Relaxed point defects in Si2ON2 (Cmc21)

Each is one defect in a periodic cell, named by the atoms that it adds and removes. Nearby atoms may have rearranged, and its site needn't be the most stable one. Unless it was free, the lattice is the bulk crystal's, which may come from another functional.

One interstitial Li atom (LiN32O16Si32, charge -1), loosely relaxed in r2SCAN:
81
Lattice="8.8849 -5.5014 0 -8.8849 -5.5014 0 0 -5.5014 -9.7122" pbc="T T T"
Si -2.838 -12.899 -9.706
Si 2.813 -12.898 -9.71
O -4.435 -12.64 -9.491
O 4.409 -12.638 -9.491
O -0.015 -9.813 -9.537
O -0.012 -15.392 -9.369
N -2.471 -14.436 -8.964
N 2.447 -14.436 -8.968
N -6.928 -11.706 -8.986
N -1.94 -11.68 -8.954
N 1.911 -11.68 -8.96
N 6.902 -11.705 -8.982
N -2.522 -8.955 -8.98
N 2.493 -8.954 -8.984
Li 0.007 -14.472 -7.535
Si -6.031 -9.053 -7.301
Si -2.865 -9.136 -7.303
Si 2.837 -9.134 -7.306
Si 6.006 -9.054 -7.297
Si -1.596 -6.368 -7.315
Si 1.568 -6.366 -7.32
Si -1.199 -11.883 -7.231
Si 1.171 -11.884 -7.235
O 4.439 -9.395 -7.05
O -0.013 -6.679 -7.103
O -4.468 -9.397 -7.047
N 2.345 -13.098 -6.555
N -7.022 -10.309 -6.587
N -1.9 -10.333 -6.571
N 1.869 -10.332 -6.577
N 6.986 -10.315 -6.581
N -2.514 -7.593 -6.562
N 2.491 -7.587 -6.567
N -2.37 -13.099 -6.549
O -0.012 -11.905 -5.913
Si -1.525 -10.204 -4.897
Si 1.491 -10.205 -4.903
Si -2.905 -7.464 -4.893
Si 2.877 -7.466 -4.897
Si -6.083 -7.422 -4.906
Si 6.055 -7.423 -4.901
Si -1.598 -4.698 -4.873
Si 1.569 -4.697 -4.876
O 4.458 -7.151 -4.71
O -4.486 -7.148 -4.715
O -0.014 -4.405 -4.642
O -0.016 -9.722 -4.482
N -2.009 -11.663 -4.082
N 1.981 -11.663 -4.086
N -2.514 -8.958 -4.134
N 2.482 -8.958 -4.139
N -6.42 -8.942 -4.126
N 6.395 -8.942 -4.122
N -2.004 -6.199 -4.13
N 1.976 -6.199 -4.136
Si -2.872 -9.088 -2.461
Si 2.843 -9.086 -2.467
Si -1.599 -6.34 -2.456
Si 1.57 -6.338 -2.461
Si -2.886 -3.589 -2.452
Si 2.858 -3.589 -2.455
Si -7.319 -6.337 -2.449
Si 7.292 -6.339 -2.445
O -0.014 -6.648 -2.266
O -0.013 -12.164 -2.205
O -4.45 -9.413 -2.216
O 4.42 -9.411 -2.219
N -1.942 -10.324 -1.679
N 1.913 -10.322 -1.684
N -6.396 -7.582 -1.693
N -2.497 -7.587 -1.687
N 2.472 -7.583 -1.692
N 6.371 -7.584 -1.688
N -1.969 -4.834 -1.7
N 1.937 -4.831 -1.704
Si -7.303 -4.7 -0.019
Si -1.587 -4.705 -0.012
Si 1.556 -4.704 -0.014
Si 7.279 -4.7 -0.014
Si -2.906 -1.957 -0.019
Si 2.881 -1.957 -0.023

One interstitial Li atom (LiN32O16Si32, charge -3), loosely relaxed in r2SCAN:
81
Lattice="8.8849 -5.5014 0 -8.8849 -5.5014 0 0 -5.5014 -9.7122" pbc="T T T"
Si -2.794 -13.058 -9.688
Si -1.636 -10.118 -9.652
Si -2.909 -7.337 -9.709
O 4.383 -12.572 -9.602
O -0.03 -9.866 -9.5
O 0.001 -15.401 -9.43
O -4.397 -12.829 -9.387
N 2.632 -14.555 -9.18
N 1.878 -11.772 -9.055
N -6.922 -11.749 -9.007
N 2.455 -8.997 -8.984
N -2.081 -11.594 -8.909
N 6.765 -11.534 -8.927
N -2.495 -8.818 -8.903
N -2.032 -14.193 -8.594
Li -0.109 -14.141 -7.886
Si 1.514 -12.224 -7.355
Si -6.271 -8.863 -7.379
Si 2.81 -9.181 -7.313
Si -1.662 -6.267 -7.275
Si 1.543 -6.331 -7.332
Si -1.722 -11.749 -7.231
O -4.589 -9.36 -7.166
Si -3.024 -9.01 -7.243
Si 6.011 -8.998 -7.177
O 4.436 -9.418 -7.134
O -0.063 -6.626 -7.138
O -0.155 -12.119 -6.963
N 1.884 -10.426 -6.621
N -7.003 -10.31 -6.575
N 2.442 -7.615 -6.565
N -2.093 -10.245 -6.456
N -2.676 -12.969 -6.434
N 6.938 -10.263 -6.445
N -2.565 -7.509 -6.444
N -5.995 -7.379 -6.45
Si 1.551 -10.281 -4.961
Si 2.786 -7.466 -4.887
Si 1.584 -4.641 -4.897
Si -1.623 -10.148 -4.787
Si -5.841 -7.407 -4.806
Si 5.923 -7.382 -4.779
Si -1.551 -4.619 -4.798
O -0.01 -9.963 -4.668
Si -2.795 -7.432 -4.714
O 0.022 -4.235 -4.593
O 4.338 -7.127 -4.509
O -4.332 -7.081 -4.29
N 2.443 -8.998 -4.176
N 1.858 -6.195 -4.164
N -1.974 -11.699 -4.091
N 1.997 -11.729 -4.122
N -6.316 -8.955 -4.128
N 6.362 -8.902 -4.061
N -1.856 -6.127 -4.062
N -2.402 -8.901 -3.947
Si 2.804 -9.14 -2.5
Si -7.274 -6.436 -2.477
Si 7.44 -6.401 -2.469
Si 1.56 -6.315 -2.474
Si 2.971 -3.638 -2.456
Si -1.566 -6.234 -2.38
Si -2.911 -3.535 -2.392
O -4.374 -9.551 -2.275
O 0.082 -1.477 -2.307
O 4.396 -9.403 -2.229
Si -2.759 -9.14 -2.093
O 0.001 -6.567 -2.122
N -1.53 -10.376 -1.822
N 1.876 -10.396 -1.754
N 2.45 -7.607 -1.796
N -6.271 -7.612 -1.699
N 6.384 -7.526 -1.663
N -2.474 -7.447 -1.662
N 1.964 -4.829 -1.709
N -1.966 -4.733 -1.633
Si 2.827 -7.484 -0.117
Si -7.323 -4.734 -0.068
Si 7.124 -4.5 -0.097
Si 1.54 -4.737 -0.022
Si 2.913 -2.006 -0.005

One interstitial Li atom (LiN32O16Si32, charge -2, atomic moments summing to 0.3 μB), loosely relaxed in r2SCAN:
81
Lattice="8.8849 -5.5014 0 -8.8849 -5.5014 0 0 -5.5014 -9.7122" pbc="T T T"
O -0.012 -9.738 -9.662
O -4.423 -12.635 -9.505
O 4.396 -12.639 -9.502
O -0.014 -15.426 -9.362
N -2.482 -14.441 -8.973
N 2.454 -14.442 -8.972
N -6.917 -11.712 -8.98
N -1.898 -11.693 -8.986
N 1.873 -11.693 -8.985
N 6.888 -11.711 -8.981
N -2.528 -8.961 -8.977
N 2.503 -8.962 -8.976
Li -0.017 -14.551 -7.449
Si -1.11 -11.854 -7.269
Si 1.085 -11.855 -7.269
Si -2.874 -9.142 -7.294
Si 2.847 -9.144 -7.293
Si -6.05 -9.022 -7.294
Si 6.022 -9.019 -7.295
Si -1.601 -6.364 -7.317
Si 1.573 -6.365 -7.315
O -4.484 -9.387 -7.054
O 4.457 -9.384 -7.052
O -0.015 -6.677 -7.108
N -2.385 -13.061 -6.551
N -7.034 -10.3 -6.588
N -1.927 -10.331 -6.565
N 1.902 -10.335 -6.563
N 7.009 -10.297 -6.59
N -2.528 -7.582 -6.567
N 2.496 -7.585 -6.565
N 2.358 -13.064 -6.55
O -0.014 -11.816 -5.772
Si -1.472 -10.251 -4.922
Si 1.447 -10.252 -4.92
Si -2.89 -7.484 -4.888
Si 2.862 -7.485 -4.888
Si -6.069 -7.417 -4.911
Si 6.042 -7.415 -4.912
Si -1.597 -4.69 -4.875
Si 1.571 -4.692 -4.874
O -4.469 -7.166 -4.678
O 4.442 -7.164 -4.681
O -0.013 -4.393 -4.635
O -0.012 -9.678 -4.424
N -2.036 -11.666 -4.067
N 2.008 -11.668 -4.066
N -2.487 -8.975 -4.146
N 2.462 -8.976 -4.144
N -6.413 -8.944 -4.126
N 6.386 -8.942 -4.127
N -1.992 -6.199 -4.143
N 1.965 -6.201 -4.141
Si -2.849 -9.096 -2.482
Si 2.822 -9.099 -2.48
Si -1.601 -6.335 -2.463
Si 1.574 -6.336 -2.461
Si -2.901 -3.592 -2.458
Si 2.874 -3.593 -2.457
Si -7.317 -6.347 -2.444
Si 7.288 -6.345 -2.444
O -0.014 -6.616 -2.261
O -0.015 -12.176 -2.216
O -4.432 -9.407 -2.23
O 4.405 -9.409 -2.23
N -1.937 -10.331 -1.675
N 1.908 -10.333 -1.673
N -6.396 -7.592 -1.684
N -2.486 -7.595 -1.702
N 2.459 -7.596 -1.701
N 6.366 -7.591 -1.686
N -2 -4.841 -1.705
N 1.975 -4.843 -1.704
Si -2.821 -7.402 -0.006
Si 2.793 -7.403 -0.005
Si -7.303 -4.704 -0.008
Si -1.575 -4.701 -0.018
Si 1.549 -4.702 -0.017
Si 7.275 -4.703 -0.01
Si -2.918 -1.966 -0.018
Si 2.89 -1.966 -0.017

One interstitial Li atom (LiN64O32Si64, charge +1), relaxed in r2SCAN:
161
Lattice="-8.8849 0 9.7122 8.8849 0 9.7122 -8.8849 11.0027 0" pbc="T T T"
N -6.39 7.571 0.755
Si -2.877 1.917 2.433
Si -1.584 4.67 2.434
Si -6.016 7.422 2.427
Si -7.316 10.174 2.431
O -4.443 7.09 2.672
O -8.885 9.851 2.68
N -1.94 0.685 3.179
N 1.94 0.685 3.179
N -2.512 3.436 3.179
N -6.941 6.184 3.189
N -6.382 8.937 3.177
Si -1.572 0.831 4.858
Si 1.572 0.831 4.858
Si -6.026 3.574 4.855
Si -2.883 3.58 4.861
Si -7.317 6.332 4.858
Si -1.574 6.327 4.855
Si -11.756 9.081 4.852
Si -6.013 9.081 4.852
O 0 1.159 5.097
O -4.455 3.909 5.107
O -8.885 6.661 5.115
O -4.442 9.404 5.098
N -6.389 2.064 5.608
N -2.507 2.069 5.608
N 2.507 2.069 5.608
N -6.976 4.806 5.616
N -1.947 4.817 5.606
N -6.381 7.567 5.606
N -2.5 7.567 5.604
N -10.828 10.32 5.606
N -6.942 10.32 5.606
Si -6.01 1.913 7.273
Si -2.867 1.921 7.285
Si 2.867 1.921 7.285
Si -7.307 4.674 7.289
Si -1.571 4.673 7.282
Si 1.571 4.673 7.282
Si -11.764 7.428 7.276
Si -6.006 7.428 7.276
Si -2.868 7.419 7.28
Si -10.456 10.172 7.28
Si -7.314 10.172 7.281
Si -1.572 10.167 7.276
O -4.443 1.601 7.533
O 4.442 1.601 7.534
O 0 4.345 7.521
O -4.44 7.092 7.527
O -8.885 9.841 7.526
O -8.885 4.323 7.666
N -6.94 0.678 8.034
N -1.942 0.679 8.035
N 1.942 0.679 8.035
N -6.392 3.422 8.045
N -2.501 3.434 8.037
N 2.501 3.434 8.038
N -10.831 6.183 8.034
N -6.938 6.183 8.034
N -1.94 6.182 8.037
N 1.94 6.182 8.037
N -11.388 8.931 8.035
N -6.38 8.932 8.036
N -2.496 8.931 8.034
Si -7.303 0.827 9.701
Si -1.572 0.822 9.709
Si 1.572 0.823 9.709
Si 7.303 0.827 9.701
Si -5.975 3.574 9.705
Si -2.851 3.581 9.713
Si 2.851 3.581 9.713
Si 5.975 3.573 9.704
Si -10.462 6.342 9.703
Si -7.308 6.342 9.703
Si -1.568 6.33 9.71
Si 1.568 6.33 9.71
Si -14.911 9.077 9.708
Si -11.768 9.082 9.707
Si -6.001 9.082 9.707
Si -2.859 9.076 9.708
Li -8.882 3.522 9.832
O -8.885 1.297 9.91
O 0 1.142 9.959
O -4.428 3.927 9.969
O 4.428 3.927 9.968
O -8.885 6.643 9.951
O 0 6.664 9.955
O -13.34 9.409 9.96
O -4.429 9.409 9.96
N -10.766 4.775 10.431
N -7.004 4.775 10.432
N -6.39 2.076 10.465
N -2.498 2.067 10.464
N 2.498 2.067 10.464
N 6.39 2.076 10.466
N -1.932 4.82 10.47
N 1.932 4.821 10.47
N -11.399 7.558 10.46
N -6.37 7.558 10.46
N -2.495 7.57 10.467
N -15.861 10.323 10.457
N -10.834 10.314 10.463
N -6.936 10.314 10.464
N -1.909 10.322 10.457
Si -6.008 1.918 12.145
Si -2.863 1.92 12.138
Si 2.863 1.92 12.138
Si -7.301 4.67 12.147
Si -1.569 4.674 12.144
Si 1.569 4.675 12.144
Si -11.76 7.425 12.138
Si -6.01 7.425 12.138
Si -2.869 7.422 12.139
Si -10.457 10.17 12.135
Si -7.314 10.17 12.135
Si -1.569 10.174 12.143
O -8.885 4.294 12.303
O -4.439 1.595 12.375
O 4.439 1.595 12.376
O 0 4.348 12.397
O -4.442 7.09 12.384
O -8.885 9.841 12.379
N -1.939 0.677 12.891
N 1.939 0.678 12.891
N -6.373 3.436 12.891
N -2.497 3.431 12.894
N 2.497 3.431 12.895
N -10.819 6.18 12.882
N -6.951 6.18 12.882
N -1.943 6.183 12.901
N -11.385 8.929 12.89
N -6.385 8.929 12.891
N -2.502 8.937 12.889
Si -1.569 0.822 14.563
Si 1.569 0.822 14.563
Si -6.002 3.58 14.573
Si -2.859 3.574 14.567
Si -7.311 6.327 14.567
Si -1.567 6.332 14.57
Si -11.756 9.078 14.563
Si -6.013 9.078 14.564
O 0 1.151 14.817
O -4.43 3.909 14.818
O -8.885 6.647 14.798
O -4.443 9.404 14.811
N -2.496 2.063 15.32
N -6.938 4.817 15.319
N -1.909 4.806 15.328
N -6.385 7.567 15.317
N -2.504 7.567 15.318
N -10.828 10.316 15.318
N -6.943 10.316 15.318
Si -2.875 1.913 16.985
Si -1.578 4.674 17.001
Si -6.017 7.419 16.993
Si -7.313 10.168 16.988
O -4.445 7.092 17.24
O -8.885 9.856 17.245
N -1.945 0.678 17.746
N -6.389 8.931 17.746
N -2.493 3.422 17.757

One interstitial Zn atom (N32O16Si32Zn), relaxed in r2SCAN:
81
Lattice="8.8849 -5.5014 0 -8.8849 -5.5014 0 0 -5.5014 -9.7122" pbc="T T T"
Si -2.863 -12.934 -9.705
Si 2.853 -12.934 -9.705
Si -7.301 -10.22 -9.682
Si -1.591 -10.176 -9.694
Si 1.582 -10.175 -9.694
Si 7.293 -10.221 -9.683
Si -2.891 -7.442 -9.701
Si 2.881 -7.441 -9.701
O -4.434 -12.658 -9.473
O 4.425 -12.658 -9.472
O -0.005 -9.915 -9.446
O -0.004 -15.683 -9.332
N -2.486 -14.446 -8.945
N 2.478 -14.445 -8.944
N -6.857 -11.695 -8.921
N 6.847 -11.695 -8.922
N -2.039 -11.646 -8.907
N 2.032 -11.645 -8.906
N -2.487 -8.931 -8.936
N 2.478 -8.93 -8.936
Si -1.595 -11.809 -7.256
Si 1.586 -11.808 -7.256
Si -6.03 -9.081 -7.271
Si -2.88 -9.077 -7.268
Si 2.871 -9.077 -7.268
Si 6.021 -9.081 -7.271
Si -1.584 -6.34 -7.276
Si 1.574 -6.339 -7.276
O -0.004 -12.102 -7.055
O -0.005 -6.679 -7.065
O -4.455 -9.395 -7.03
O 4.446 -9.395 -7.031
N -2.476 -13.079 -6.508
N 2.468 -13.078 -6.508
N -6.954 -10.322 -6.526
N -1.961 -10.31 -6.496
N 1.952 -10.31 -6.495
N 6.944 -10.322 -6.526
N -2.507 -7.574 -6.509
N 2.497 -7.574 -6.509
Si -1.582 -4.675 -4.855
Si 1.573 -4.675 -4.855
Si -1.576 -10.16 -4.831
Si 1.567 -10.16 -4.83
Si -6.045 -7.423 -4.838
Si -2.902 -7.423 -4.849
Si 2.892 -7.423 -4.849
Si 6.036 -7.423 -4.838
O -0.004 -9.827 -4.591
O -4.473 -7.113 -4.604
O 4.464 -7.112 -4.606
O -0.005 -4.387 -4.602
N -1.937 -11.675 -4.081
N 1.929 -11.676 -4.08
N -6.414 -8.928 -4.084
N -2.506 -8.924 -4.081
N 2.498 -8.924 -4.081
N 6.405 -8.928 -4.084
N -2.019 -6.16 -4.105
N 2.01 -6.159 -4.105
Si -1.601 -6.311 -2.457
Si 1.592 -6.311 -2.457
Si -2.876 -9.075 -2.412
Si 2.867 -9.076 -2.412
O -0.004 -6.601 -2.406
Si -7.32 -6.327 -2.408
Si 7.311 -6.327 -2.408
Si -2.87 -3.576 -2.418
Si 2.86 -3.576 -2.417
O -0.005 -12.162 -2.157
O -4.45 -9.405 -2.17
O 4.441 -9.406 -2.169
N -1.941 -10.313 -1.652
N 1.931 -10.313 -1.652
N -6.393 -7.57 -1.659
N -2.513 -7.551 -1.677
N 2.504 -7.55 -1.678
N 6.383 -7.57 -1.66
N -1.946 -4.819 -1.658
N 1.937 -4.819 -1.657
Zn -0.003 -7.696 -0.104

One interstitial Zn atom (N32O16Si32Zn, charge -2), loosely relaxed in r2SCAN:
81
Lattice="8.8849 -5.5014 0 -8.8849 -5.5014 0 0 -5.5014 -9.7122" pbc="T T T"
Si -2.823 -12.916 -9.704
Si 2.816 -12.914 -9.703
Si -7.297 -10.211 -9.703
Si -1.595 -10.192 -9.708
Si 1.584 -10.191 -9.707
Si 7.292 -10.21 -9.704
O -4.417 -12.662 -9.514
O 4.409 -12.656 -9.509
O -0.005 -9.851 -9.542
O -0.003 -15.75 -9.379
Zn -0.005 -13.08 -9.257
N -2.514 -14.463 -8.968
N 2.507 -14.462 -8.967
N -2.499 -8.936 -8.959
N 2.488 -8.935 -8.958
N -6.836 -11.693 -8.944
N 6.832 -11.693 -8.946
N -2.013 -11.64 -8.918
N 2.004 -11.64 -8.918
Si -6.036 -9.052 -7.285
Si -2.854 -9.119 -7.282
Si 2.844 -9.119 -7.281
Si 6.026 -9.053 -7.286
Si -1.593 -6.343 -7.305
Si 1.584 -6.342 -7.304
Si -1.195 -11.857 -7.192
Si 1.186 -11.855 -7.195
O -0.005 -6.66 -7.111
O -4.452 -9.361 -7.022
O 4.441 -9.361 -7.026
N -2.381 -13.08 -6.551
N 2.372 -13.077 -6.552
N -6.938 -10.333 -6.543
N -1.89 -10.312 -6.536
N 1.881 -10.314 -6.535
N 6.926 -10.335 -6.544
N -2.486 -7.588 -6.537
N 2.475 -7.588 -6.537
O -0.005 -12.009 -5.918
Si -1.531 -10.183 -4.867
Si 1.523 -10.182 -4.866
Si -6.08 -7.412 -4.903
Si -2.9 -7.445 -4.883
Si 2.891 -7.446 -4.883
Si 6.071 -7.414 -4.903
Si -1.589 -4.686 -4.877
Si 1.58 -4.685 -4.876
O 4.474 -7.15 -4.7
O -4.483 -7.148 -4.699
O -0.004 -4.432 -4.625
O -0.004 -9.753 -4.471
N -2.011 -11.648 -4.069
N 2.001 -11.647 -4.069
N -6.432 -8.919 -4.109
N -2.502 -8.935 -4.114
N 2.491 -8.934 -4.112
N 6.423 -8.921 -4.108
N -2.025 -6.173 -4.119
N 2.019 -6.172 -4.118
Si -1.598 -6.321 -2.462
Si 1.59 -6.319 -2.462
Si -2.865 -9.073 -2.444
Si 2.856 -9.072 -2.442
O -0.004 -6.592 -2.361
Si -7.309 -6.321 -2.431
Si 7.299 -6.321 -2.432
Si -2.867 -3.571 -2.445
Si 2.858 -3.572 -2.445
O -0.005 -12.154 -2.217
O -4.448 -9.393 -2.216
O 4.438 -9.393 -2.216
N -1.947 -10.313 -1.667
N 1.938 -10.313 -1.667
N -6.4 -7.574 -1.672
N -2.503 -7.561 -1.694
N 2.495 -7.559 -1.692
N 6.39 -7.573 -1.672
N -1.965 -4.821 -1.685
N 1.955 -4.821 -1.684
Si -2.907 -1.947 -0.002
Si 2.898 -1.947 -0.003

One interstitial Zn atom (N32O16Si32Zn, charge -4), loosely relaxed in r2SCAN:
81
Lattice="8.8849 -5.5014 0 -8.8849 -5.5014 0 0 -5.5014 -9.7122" pbc="T T T"
Si -2.891 -12.942 -9.657
Si -1.579 -10.291 -9.669
Si -2.902 -7.521 -9.664
Si 2.812 -7.353 -9.708
Si 7.195 -10.279 -9.62
O -4.474 -12.668 -9.482
O 4.436 -12.6 -9.515
O -0.04 -9.781 -9.399
O -0.134 -15.811 -9.209
N 2.627 -14.425 -8.962
N 1.949 -11.651 -8.974
N -6.92 -11.582 -9.016
N 2.453 -8.918 -9.005
N 6.784 -11.765 -8.858
N -2.536 -9.016 -8.911
N 6.347 -8.979 -8.906
N -2.048 -11.712 -8.835
Si 1.576 -6.266 -7.392
Si 2.814 -9.074 -7.326
Si -5.998 -9.021 -7.295
Si -1.174 -11.91 -7.179
Si 1.164 -11.863 -7.21
Si -2.841 -9.155 -7.217
Si 6.02 -9.096 -7.223
Si -1.587 -6.387 -7.229
O 0.008 -6.648 -7.052
O 4.412 -9.357 -7.03
O -4.436 -9.362 -6.924
N 2.413 -13.027 -6.568
N -6.951 -10.272 -6.583
N 1.845 -10.276 -6.569
N 2.497 -7.523 -6.594
N -2.317 -13.147 -6.505
N -1.889 -10.369 -6.489
N 6.876 -10.397 -6.463
N -2.437 -7.646 -6.446
O 0.018 -12.044 -5.88
Si 1.527 -10.139 -4.886
Si 6.144 -7.471 -4.865
Si -6.072 -7.366 -4.907
Si 2.951 -7.397 -4.946
Si 1.614 -4.653 -4.91
Si -1.54 -10.209 -4.82
Si -2.867 -7.449 -4.776
Si -1.583 -4.785 -4.784
O -4.472 -7.169 -4.685
O 4.548 -7.228 -4.749
O 0.019 -4.505 -4.651
O -0.009 -9.755 -4.47
N 2.499 -8.872 -4.162
N 2.259 -6.05 -4.157
N 2.026 -11.588 -4.07
N -6.481 -8.847 -4.115
N -1.997 -11.681 -4.019
N -2.525 -8.988 -4.049
N 6.494 -8.951 -4.049
N -2.049 -6.202 -3.968
O 0.141 -6.821 -3.049
Si 1.619 -6.313 -2.563
Si 2.866 -9.032 -2.483
Si 2.794 -3.532 -2.451
Si -2.926 -9.109 -2.385
Si 7.29 -6.356 -2.375
Si -7.304 -6.239 -2.417
Si -2.835 -3.641 -2.405
O 4.444 -9.402 -2.252
O 0.001 -12.115 -2.2
O -4.524 -9.437 -2.21
Si -1.296 -6.451 -2.214
N 1.883 -10.211 -1.71
N -6.406 -7.52 -1.687
N 2.588 -7.489 -1.735
N 1.826 -4.779 -1.733
N -2.03 -10.378 -1.592
N -2.549 -7.628 -1.635
N 6.417 -7.632 -1.618
N -1.929 -4.861 -1.637
Zn 0.105 -7.5 -0.433
Si 1.288 -9.714 -0.094
Si 2.853 -7.383 -0.003
Si 1.511 -4.685 -0.021

One interstitial Zn atom (N32O16Si32Zn, charge -3, atomic moments summing to 0.3 μB), loosely relaxed in r2SCAN:
81
Lattice="8.8849 -5.5014 0 -8.8849 -5.5014 0 0 -5.5014 -9.7122" pbc="T T T"
Si -7.317 -10.191 -9.701
Si -1.58 -10.184 -9.709
Si 1.572 -10.184 -9.71
Si 7.305 -10.193 -9.701
Si -2.923 -7.448 -9.707
Si 2.913 -7.447 -9.709
O -0.004 -9.763 -9.634
O -4.398 -12.659 -9.522
O 4.389 -12.662 -9.518
O -0.006 -15.897 -9.326
Zn -0.002 -13.25 -9.169
N -2.522 -14.462 -8.963
N 2.515 -14.463 -8.963
N -2.509 -8.94 -8.953
N 2.502 -8.941 -8.954
N -6.804 -11.681 -8.942
N -1.961 -11.653 -8.944
N 1.954 -11.652 -8.945
N 6.793 -11.68 -8.941
Si -2.861 -9.121 -7.269
Si 2.852 -9.121 -7.27
Si -6.048 -9.03 -7.277
Si 6.04 -9.029 -7.277
Si -1.596 -6.336 -7.311
Si 1.586 -6.336 -7.312
Si -1.13 -11.841 -7.23
Si 1.121 -11.841 -7.229
O -0.005 -6.668 -7.115
O -4.462 -9.345 -7.016
O 4.454 -9.344 -7.018
N -2.381 -13.056 -6.549
N 2.372 -13.057 -6.55
N -6.944 -10.327 -6.544
N -1.924 -10.319 -6.525
N 1.916 -10.321 -6.526
N 6.934 -10.326 -6.544
N -2.488 -7.581 -6.537
N 2.477 -7.581 -6.538
O -0.005 -11.975 -5.857
Si -1.521 -10.198 -4.879
Si 1.512 -10.199 -4.879
Si -6.082 -7.407 -4.91
Si -2.897 -7.449 -4.881
Si 2.888 -7.45 -4.882
Si 6.073 -7.406 -4.909
Si -1.589 -4.683 -4.877
Si 1.581 -4.683 -4.877
O -4.481 -7.16 -4.687
O 4.472 -7.161 -4.688
O -0.004 -4.443 -4.617
O -0.004 -9.732 -4.467
N -2.021 -11.645 -4.057
N 2.011 -11.647 -4.058
N -6.438 -8.915 -4.107
N -2.488 -8.935 -4.115
N 2.48 -8.936 -4.116
N 6.43 -8.914 -4.106
N -2.035 -6.166 -4.12
N 2.026 -6.168 -4.121
Si -2.855 -9.074 -2.451
Si 2.846 -9.075 -2.451
Si -1.601 -6.317 -2.463
Si 1.592 -6.318 -2.464
O -0.005 -6.571 -2.384
Si -7.306 -6.322 -2.426
Si 7.295 -6.322 -2.425
Si -2.872 -3.571 -2.446
Si 2.863 -3.571 -2.446
O -0.005 -12.157 -2.22
O -4.441 -9.393 -2.229
O 4.431 -9.395 -2.229
N -1.943 -10.313 -1.663
N 1.932 -10.314 -1.664
N -6.396 -7.576 -1.666
N -2.507 -7.56 -1.706
N 2.5 -7.56 -1.708
N 6.385 -7.575 -1.665
N -1.982 -4.824 -1.685
N 1.973 -4.825 -1.686
Si -2.8 -7.416 0
Si 2.79 -7.417 -0.001

One interstitial Zn atom (N32O16Si32Zn, charge -1, atomic moments summing to 0.5 μB), relaxed in r2SCAN:
81
Lattice="8.8849 -5.5014 0 -8.8849 -5.5014 0 0 -5.5014 -9.7122" pbc="T T T"
O -4.443 -12.638 -9.498
O 4.434 -12.636 -9.497
O -0.004 -9.889 -9.498
O -0.004 -15.549 -9.437
N -2.488 -14.443 -8.969
N 2.479 -14.443 -8.969
Zn -0.004 -13.045 -9.017
N -6.893 -11.697 -8.956
N 6.885 -11.696 -8.956
N -2.495 -8.934 -8.964
N 2.485 -8.935 -8.964
N -2.011 -11.651 -8.931
N 2.002 -11.651 -8.932
Si -6.033 -9.069 -7.288
Si -2.864 -9.113 -7.29
Si 2.854 -9.114 -7.29
Si 6.024 -9.068 -7.288
Si -1.587 -6.345 -7.297
Si 1.577 -6.345 -7.297
Si -1.318 -11.883 -7.201
Si 1.308 -11.884 -7.202
O -4.455 -9.384 -7.053
O 4.445 -9.383 -7.053
O -0.005 -6.662 -7.089
N -2.433 -13.088 -6.538
N 2.424 -13.088 -6.538
N -6.941 -10.336 -6.543
N -1.917 -10.323 -6.547
N 1.908 -10.325 -6.547
N 6.931 -10.335 -6.543
N -2.496 -7.588 -6.541
N 2.485 -7.588 -6.541
O -0.005 -11.944 -6.102
Si -1.541 -10.178 -4.876
Si 1.532 -10.179 -4.876
Si -6.053 -7.421 -4.882
Si -2.889 -7.443 -4.878
Si 2.88 -7.444 -4.878
Si 6.044 -7.42 -4.882
Si -1.583 -4.684 -4.872
Si 1.575 -4.685 -4.872
O -4.467 -7.129 -4.663
O 4.458 -7.13 -4.663
O -0.004 -4.4 -4.622
O -0.004 -9.76 -4.512
N -1.981 -11.663 -4.09
N 1.972 -11.664 -4.09
N -6.413 -8.932 -4.109
N -2.506 -8.94 -4.116
N 2.497 -8.941 -4.115
N 6.405 -8.932 -4.108
N -1.99 -6.184 -4.117
N 1.981 -6.185 -4.117
Si -1.591 -6.329 -2.453
Si 1.581 -6.329 -2.453
Si -2.873 -9.079 -2.447
Si 2.864 -9.08 -2.446
Si -7.312 -6.326 -2.442
Si 7.303 -6.325 -2.441
Si -2.868 -3.577 -2.442
Si 2.859 -3.578 -2.442
O -0.005 -6.627 -2.276
O -0.005 -12.147 -2.203
O -4.45 -9.397 -2.201
O 4.441 -9.397 -2.201
N -1.958 -10.321 -1.676
N 1.949 -10.323 -1.675
N -6.403 -7.576 -1.68
N -2.503 -7.569 -1.686
N 2.494 -7.569 -1.686
N 6.393 -7.575 -1.68
N -1.956 -4.825 -1.684
N 1.947 -4.825 -1.685
Si -2.863 -7.413 0
Si 2.855 -7.413 -0.001
Si -7.293 -4.71 -0.007
Si -1.595 -4.685 -0.002
Si 1.586 -4.686 -0.002
Si 7.285 -4.709 -0.007
Si -2.882 -1.943 -0.011
Si 2.873 -1.944 -0.012
